Relaxed surfaces of Pr9As8In2 (R-3m)

Miller indices refer to the conventional cell with roughly a = 4.3 Å, c = 98.3 Å. A slab's termination, or an adsorbate's site, needn't be the most stable one. Unless it was free, the lattice is the bulk crystal's, which may come from another functional.

A (1 0 -1 19) slab (24 As, 6 In and 27 Pr atoms), relaxed in RPBE with the first 19 atoms held:
57
Lattice="4.3891 0 0 -2.1945 41.1967 0 0 0 22.0496" pbc="T T F"
In 2.195 15.294 10.865
As 2.195 2.06 11.026
Pr 0 4.211 11.039
As 2.195 6.396 11.027
As 2.195 10.741 11.021
Pr 2.195 19.504 10.956
As 0 21.571 11.029
Pr 2.195 23.787 10.994
As 0 25.916 11.023
Pr 2.195 28.101 11.011
As 0 30.252 11.023
Pr 2.195 32.425 11.02
As 0 34.587 11.024
Pr 2.195 36.754 11.025
As 0 38.922 11.025
Pr 2.195 41.084 11.03
Pr 0 8.525 11.055
Pr 0 12.808 11.093
In 0 17.018 11.185
In 0 12.889 7.324
As 0 4.19 7.938
As 0 8.479 7.932
In 2.194 14.702 7.893
As 2.195 19.375 7.92
As 2.194 23.733 7.91
As 2.194 28.077 7.925
As 2.194 32.414 7.934
As 2.195 36.748 7.938
As 2.195 41.074 7.939
Pr 2.194 10.455 8.045
Pr -0.001 17.335 8.017
Pr 2.194 2.008 8.078
Pr 2.194 6.272 8.085
Pr 0 21.639 8.067
Pr 0 25.941 8.066
Pr 0 30.259 8.068
Pr 0 34.582 8.071
Pr 0 38.901 8.073
Pr 2.195 2.053 13.981
Pr 2.195 6.371 13.983
Pr 2.195 10.673 13.982
Pr 2.195 14.977 14.033
Pr 0 21.857 14.005
Pr 0 26.04 13.964
Pr 0 30.304 13.971
Pr 0 34.607 13.976
Pr 0 38.927 13.979
As 0 4.235 14.125
As 0 8.579 14.14
As 0 12.937 14.13
As 2.195 23.833 14.118
As 2.194 28.122 14.112
As 2.194 32.435 14.111
As 2.195 36.761 14.112
As 2.195 41.094 14.116
In 0 17.61 14.157
In 2.195 19.423 14.725

A (1 0 -1 19) slab (24 As, 6 In and 27 Pr atoms), relaxed in RPBE with the first 37 atoms held:
57
Lattice="4.3891 0 0 -2.1945 41.1967 0 0 0 22.0496" pbc="T T F"
In 0 12.889 6.074
In 2.194 14.702 6.643
As 0 4.19 6.688
As 0 8.479 6.682
As 2.195 19.375 6.67
As 2.194 23.733 6.66
As 2.194 28.077 6.675
As 2.194 32.414 6.684
As 2.195 36.748 6.688
As 2.195 41.074 6.689
Pr 2.194 2.008 6.828
Pr 2.194 6.272 6.835
Pr 2.194 10.455 6.795
Pr -0.001 17.335 6.767
Pr 0 21.639 6.817
Pr 0 25.941 6.816
Pr 0 30.259 6.818
Pr 0 34.582 6.821
Pr 0 38.901 6.823
In 2.195 15.294 9.615
Pr 2.195 19.504 9.706
Pr 2.195 23.787 9.744
As 2.195 2.06 9.776
Pr 0 4.211 9.789
As 2.195 6.396 9.777
Pr 0 8.525 9.805
As 2.195 10.741 9.771
Pr 0 12.808 9.843
As 0 21.571 9.779
As 0 25.916 9.773
Pr 2.195 28.101 9.761
As 0 30.252 9.773
Pr 2.195 32.425 9.77
As 0 34.587 9.774
Pr 2.195 36.754 9.775
As 0 38.922 9.775
Pr 2.195 41.084 9.78
In 0 17.059 10.55
Pr 2.195 2.039 12.731
Pr 2.195 6.352 12.734
Pr 2.195 10.64 12.736
Pr 0 21.759 12.72
Pr 0 25.99 12.715
Pr 0 30.275 12.722
Pr 0 34.589 12.726
Pr 0 38.913 12.729
Pr 2.195 14.897 12.801
As 0 4.212 12.872
As 0 8.537 12.883
As 0 12.845 12.881
As 2.195 23.749 12.876
As 2.194 28.077 12.862
As 2.195 32.407 12.86
As 2.195 36.741 12.861
As 2.195 41.076 12.865
In 2.195 19.161 13.202
In 0 17.331 13.751

A (1 0 -1 19) slab with H added as an adsorbate (48 As, 1 H, 12 In and 54 Pr atoms), relaxed in RPBE with the first 74 atoms held:
115
Lattice="8.7782 0 0 -2.1945 41.1967 0 0 0 22.0496" pbc="T T F"
In 0 12.889 6.074
In 4.389 12.889 6.074
In 2.194 14.702 6.643
In 6.584 14.702 6.643
As 0 4.19 6.688
As 4.389 4.19 6.688
As 0 8.479 6.682
As 4.389 8.479 6.682
As 2.195 19.375 6.67
As 6.584 19.375 6.67
As 2.194 23.733 6.66
As 6.583 23.733 6.66
As 2.194 28.077 6.675
As 6.583 28.077 6.675
As 2.194 32.414 6.684
As 6.583 32.414 6.684
As 2.195 36.748 6.688
As 6.584 36.748 6.688
As 2.195 41.074 6.689
As 6.584 41.074 6.689
Pr 2.194 2.008 6.828
Pr 6.583 2.008 6.828
Pr 2.194 6.272 6.835
Pr 6.583 6.272 6.835
Pr 2.194 10.455 6.795
Pr 6.584 10.455 6.795
Pr -0.001 17.335 6.767
Pr 4.389 17.335 6.767
Pr 0 21.639 6.817
Pr 4.389 21.639 6.817
Pr 0 25.941 6.816
Pr 4.389 25.941 6.816
Pr 0 30.259 6.818
Pr 4.389 30.259 6.818
Pr 0 34.582 6.821
Pr 4.389 34.582 6.821
Pr 0 38.901 6.823
Pr 4.389 38.901 6.823
In 2.195 15.294 9.615
In 6.584 15.294 9.615
Pr 2.195 19.504 9.706
Pr 6.584 19.504 9.706
Pr 2.195 23.787 9.744
Pr 6.584 23.787 9.744
As 2.195 2.06 9.776
As 6.584 2.06 9.776
Pr 0 4.211 9.789
Pr 4.389 4.211 9.789
As 2.195 6.396 9.777
As 6.584 6.396 9.777
Pr 0 8.525 9.805
Pr 4.389 8.525 9.805
As 2.195 10.741 9.771
As 6.584 10.741 9.771
Pr 0 12.808 9.843
Pr 4.389 12.808 9.843
As 0 21.571 9.779
As 4.389 21.571 9.779
As 0 25.916 9.773
As 4.389 25.916 9.773
Pr 2.195 28.101 9.761
Pr 6.584 28.101 9.761
As 0 30.252 9.773
As 4.389 30.252 9.773
Pr 2.195 32.425 9.77
Pr 6.584 32.425 9.77
As 0 34.587 9.774
As 4.389 34.587 9.774
Pr 2.195 36.754 9.775
Pr 6.584 36.754 9.775
As 0 38.922 9.775
As 4.389 38.922 9.775
Pr 2.195 41.084 9.78
Pr 6.584 41.084 9.78
In 0 17.061 10.455
In 4.389 17.037 10.775
Pr 2.195 2.044 12.731
Pr 6.583 2.043 12.731
Pr 2.192 6.356 12.734
Pr 6.587 6.357 12.735
Pr 2.214 10.647 12.736
Pr 6.565 10.645 12.736
Pr 0 21.639 12.713
Pr 4.389 21.788 12.704
Pr 0 25.968 12.714
Pr 4.389 25.976 12.712
Pr 0 30.27 12.721
Pr 4.389 30.271 12.721
Pr 0 34.59 12.726
Pr 4.389 34.591 12.726
Pr 0 38.917 12.728
Pr 4.389 38.917 12.728
As 0 4.207 12.87
As 4.389 4.209 12.869
As 0.001 8.534 12.876
As 4.389 8.521 12.879
As 0 12.772 12.859
As 4.391 12.851 12.853
Pr 2.101 14.895 12.854
Pr 6.68 14.898 12.854
As 2.147 23.704 12.872
As 6.631 23.704 12.872
As 2.198 28.057 12.861
As 6.58 28.057 12.861
As 2.195 32.398 12.859
As 6.583 32.398 12.859
As 2.194 36.737 12.86
As 6.584 36.737 12.86
As 2.194 41.073 12.863
As 6.583 41.073 12.863
In 2.728 18.876 13.061
In 6.05 18.876 13.061
In -0.001 17.875 13.505
H 0.001 15.849 13.824
In 4.389 16.784 14.398

A (1 0 -1 19) slab with H added as an adsorbate (48 As, 1 H, 12 In and 54 Pr atoms), relaxed in RPBE with the first 74 atoms held:
115
Lattice="8.7782 0 0 -2.1945 41.1967 0 0 0 22.0496" pbc="T T F"
In 0 12.889 6.074
In 4.389 12.889 6.074
In 2.194 14.702 6.643
In 6.584 14.702 6.643
As 0 4.19 6.688
As 4.389 4.19 6.688
As 0 8.479 6.682
As 4.389 8.479 6.682
As 2.195 19.375 6.67
As 6.584 19.375 6.67
As 2.194 23.733 6.66
As 6.583 23.733 6.66
As 2.194 28.077 6.675
As 6.583 28.077 6.675
As 2.194 32.414 6.684
As 6.583 32.414 6.684
As 2.195 36.748 6.688
As 6.584 36.748 6.688
As 2.195 41.074 6.689
As 6.584 41.074 6.689
Pr 2.194 2.008 6.828
Pr 6.583 2.008 6.828
Pr 2.194 6.272 6.835
Pr 6.583 6.272 6.835
Pr 2.194 10.455 6.795
Pr 6.584 10.455 6.795
Pr -0.001 17.335 6.767
Pr 4.389 17.335 6.767
Pr 0 21.639 6.817
Pr 4.389 21.639 6.817
Pr 0 25.941 6.816
Pr 4.389 25.941 6.816
Pr 0 30.259 6.818
Pr 4.389 30.259 6.818
Pr 0 34.582 6.821
Pr 4.389 34.582 6.821
Pr 0 38.901 6.823
Pr 4.389 38.901 6.823
In 2.195 15.294 9.615
In 6.584 15.294 9.615
Pr 2.195 19.504 9.706
Pr 6.584 19.504 9.706
Pr 2.195 23.787 9.744
Pr 6.584 23.787 9.744
As 2.195 2.06 9.776
As 6.584 2.06 9.776
Pr 0 4.211 9.789
Pr 4.389 4.211 9.789
As 2.195 6.396 9.777
As 6.584 6.396 9.777
Pr 0 8.525 9.805
Pr 4.389 8.525 9.805
As 2.195 10.741 9.771
As 6.584 10.741 9.771
Pr 0 12.808 9.843
Pr 4.389 12.808 9.843
As 0 21.571 9.779
As 4.389 21.571 9.779
As 0 25.916 9.773
As 4.389 25.916 9.773
Pr 2.195 28.101 9.761
Pr 6.584 28.101 9.761
As 0 30.252 9.773
As 4.389 30.252 9.773
Pr 2.195 32.425 9.77
Pr 6.584 32.425 9.77
As 0 34.587 9.774
As 4.389 34.587 9.774
Pr 2.195 36.754 9.775
Pr 6.584 36.754 9.775
As 0 38.922 9.775
As 4.389 38.922 9.775
Pr 2.195 41.084 9.78
Pr 6.584 41.084 9.78
In 0 17.075 10.436
In 4.389 17.018 10.723
Pr 2.195 2.044 12.73
Pr 6.584 2.044 12.73
Pr 2.195 6.358 12.733
Pr 6.584 6.358 12.733
Pr 2.197 10.646 12.733
Pr 6.581 10.646 12.733
Pr 0 21.565 12.732
Pr 4.388 21.785 12.712
Pr 0 25.948 12.717
Pr 4.389 25.966 12.713
Pr 0 30.263 12.721
Pr 4.389 30.266 12.722
Pr 0 34.587 12.725
Pr 4.389 34.588 12.725
Pr 0 38.916 12.728
Pr 4.389 38.916 12.728
Pr 2.19 14.895 12.845
Pr 6.587 14.895 12.844
As -0.001 4.214 12.874
As 4.388 4.213 12.873
As -0.001 8.543 12.884
As 4.389 8.539 12.887
As 4.389 12.841 12.862
As 0 12.862 12.899
As 2.149 23.686 12.872
As 6.628 23.685 12.874
As 2.197 28.052 12.861
As 6.58 28.052 12.862
As 2.194 32.4 12.861
As 6.583 32.4 12.861
As 2.194 36.741 12.863
As 6.584 36.741 12.862
As 2.194 41.078 12.866
As 6.583 41.078 12.866
In 2.763 18.808 12.963
In 6.008 18.806 12.962
In -0.003 17.536 13.6
H 0.006 19.468 13.95
In 4.388 16.806 14.505

A (1 0 -1 19) slab (48 As, 12 In and 54 Pr atoms), relaxed in RPBE with the first 74 atoms held:
114
Lattice="8.7782 0 0 -2.1945 41.1967 0 0 0 22.0496" pbc="T T F"
In 0 12.889 6.074
In 4.389 12.889 6.074
In 2.194 14.702 6.643
In 6.584 14.702 6.643
As 0 4.19 6.688
As 4.389 4.19 6.688
As 0 8.479 6.682
As 4.389 8.479 6.682
As 2.195 19.375 6.67
As 6.584 19.375 6.67
As 2.194 23.733 6.66
As 6.583 23.733 6.66
As 2.194 28.077 6.675
As 6.583 28.077 6.675
As 2.194 32.414 6.684
As 6.583 32.414 6.684
As 2.195 36.748 6.688
As 6.584 36.748 6.688
As 2.195 41.074 6.689
As 6.584 41.074 6.689
Pr 2.194 2.008 6.828
Pr 6.583 2.008 6.828
Pr 2.194 6.272 6.835
Pr 6.583 6.272 6.835
Pr 2.194 10.455 6.795
Pr 6.584 10.455 6.795
Pr -0.001 17.335 6.767
Pr 4.389 17.335 6.767
Pr 0 21.639 6.817
Pr 4.389 21.639 6.817
Pr 0 25.941 6.816
Pr 4.389 25.941 6.816
Pr 0 30.259 6.818
Pr 4.389 30.259 6.818
Pr 0 34.582 6.821
Pr 4.389 34.582 6.821
Pr 0 38.901 6.823
Pr 4.389 38.901 6.823
In 2.195 15.294 9.615
In 6.584 15.294 9.615
Pr 2.195 19.504 9.706
Pr 6.584 19.504 9.706
Pr 2.195 23.787 9.744
Pr 6.584 23.787 9.744
As 2.195 2.06 9.776
As 6.584 2.06 9.776
Pr 0 4.211 9.789
Pr 4.389 4.211 9.789
As 2.195 6.396 9.777
As 6.584 6.396 9.777
Pr 0 8.525 9.805
Pr 4.389 8.525 9.805
As 2.195 10.741 9.771
As 6.584 10.741 9.771
Pr 0 12.808 9.843
Pr 4.389 12.808 9.843
As 0 21.571 9.779
As 4.389 21.571 9.779
As 0 25.916 9.773
As 4.389 25.916 9.773
Pr 2.195 28.101 9.761
Pr 6.584 28.101 9.761
As 0 30.252 9.773
As 4.389 30.252 9.773
Pr 2.195 32.425 9.77
Pr 6.584 32.425 9.77
As 0 34.587 9.774
As 4.389 34.587 9.774
Pr 2.195 36.754 9.775
Pr 6.584 36.754 9.775
As 0 38.922 9.775
As 4.389 38.922 9.775
Pr 2.195 41.084 9.78
Pr 6.584 41.084 9.78
In 0 17.029 10.484
In 4.389 17.047 10.814
Pr 2.195 2.043 12.73
Pr 6.584 2.043 12.73
Pr 2.195 6.353 12.733
Pr 6.583 6.353 12.733
Pr 2.197 10.638 12.733
Pr 6.582 10.638 12.733
Pr 0 21.665 12.708
Pr 4.389 21.82 12.714
Pr 0 25.979 12.715
Pr 4.389 25.993 12.71
Pr 0 30.278 12.72
Pr 4.389 30.279 12.721
Pr 0 34.594 12.725
Pr 4.389 34.595 12.725
Pr 0 38.918 12.727
Pr 4.389 38.918 12.727
As 4.389 12.851 12.848
Pr 2.188 14.885 12.836
Pr 6.591 14.886 12.836
As 0 4.219 12.873
As 4.389 4.218 12.871
As 0 8.546 12.881
As 4.389 8.545 12.89
As 0 12.857 12.916
As 2.156 23.719 12.876
As 6.622 23.719 12.876
As 2.197 28.067 12.862
As 6.582 28.067 12.862
As 2.194 32.404 12.86
As 6.584 32.404 12.86
As 2.194 36.743 12.861
As 6.584 36.743 12.861
As 2.194 41.081 12.865
As 6.583 41.08 12.865
In 2.69 18.913 13.094
In 6.088 18.912 13.093
In 0 17.804 13.418
In 4.389 16.832 14.383
